Relaxed structures from a DFT study of the aqueous cleavage of the Ti-N bond of Ti(OH)3-NH2 (a cluster model of the oxidised surface of a nitride of Ti) by HF with H3O⁺; 3 further explicit waters, its parts already together

They can include metastable forms and fragments. Learned potentials proposed many of the starting structures.

The reactants' complex (1 F, 15 H, 1 N, 7 O and 1 Ti atoms, charge +1, singlet), relaxed in B3LYP-D4 in a continuum of water:
25
pbc="F F F"
O -1.065 2.056 1.678
Ti -0.431 0.906 0.72
O 0.511 -0.252 2.138
O 0.599 -0.805 -0.746
N 1.534 1.804 0.409
F -1.22 -2.645 -0.135
O 0.224 0.598 -3.182
O 0.292 -2.809 1.966
O -0.941 1.719 -1.106
O -1.968 -0.443 0.598
H 0.021 -1.603 -0.688
H 0.943 1.076 -3.625
H 0.567 -0.513 -1.678
H 2.035 1.931 1.293
H 2.122 1.214 -0.187
H 1.478 2.723 -0.037
H 0.41 0.002 3.069
H 0.471 -1.275 2.087
H 1.125 -3.253 1.745
H -0.352 0.275 -3.894
H -0.278 -2.876 1.148
H -1.146 2.663 -1.199
H -0.534 1.389 -1.961
H -1.744 -1.421 0.303
H -2.65 -0.463 1.287

The products' complex (1 F, 15 H, 1 N, 7 O and 1 Ti atoms, charge +1, singlet), relaxed in B3LYP-D4 in a continuum of water:
25
pbc="F F F"
O -3.115 1.118 -1.546
Ti -1.713 0.629 -0.847
O -0.582 2.416 -0.649
O -0.497 0.063 -2.186
N 1.856 -0.71 -1.004
F -1.836 0.824 1.051
O 0.295 -0.043 2.358
O 0.138 -2.257 0.755
O -2.083 -1.422 -0.458
O 1.614 1.658 0.661
H -0.575 0.301 2.044
H 1.053 -0.451 -1.632
H -0.791 -0.099 -3.094
H 2.086 0.123 -0.433
H 2.671 -1.018 -1.541
H 1.521 -1.463 -0.378
H 0.271 -0.007 3.326
H -0.332 2.838 -1.488
H 0.277 2.241 -0.159
H 0.177 -3.129 1.176
H 0.235 -1.593 1.481
H -1.296 -1.844 0.002
H -2.856 -1.609 0.099
H 2.221 2.307 1.047
H 1.26 1.126 1.415

An intermediate (1 F, 15 H, 1 N, 7 O and 1 Ti atoms, charge +1, singlet), relaxed in B3LYP-D4 in a continuum of water:
25
pbc="F F F"
O 1.286 -1.465 1.389
Ti 0.962 0.094 0.994
O -1.108 -0.047 0.891
O 0.509 2.343 0.028
N 3.012 0.8 0.703
F 0.939 1.006 2.606
O -2.008 -2.501 0.266
O -0.255 -2.341 -1.881
O 1.013 -0.193 -1.099
O -2.181 1.961 -0.556
H -1.824 -3.165 0.95
H 0.657 3.057 0.667
H -0.438 2.41 -0.223
H 3.556 0.742 1.569
H 3.515 0.258 -0.003
H 3.035 1.779 0.402
H -2.954 -2.595 0.067
H -1.607 0.633 0.369
H -1.492 -0.94 0.681
H 0.545 -1.021 -1.441
H 0.322 -3.12 -1.919
H -0.883 -2.516 -1.143
H 0.738 0.55 -1.658
H -2.9 2.497 -0.185
H -2.441 1.778 -1.473
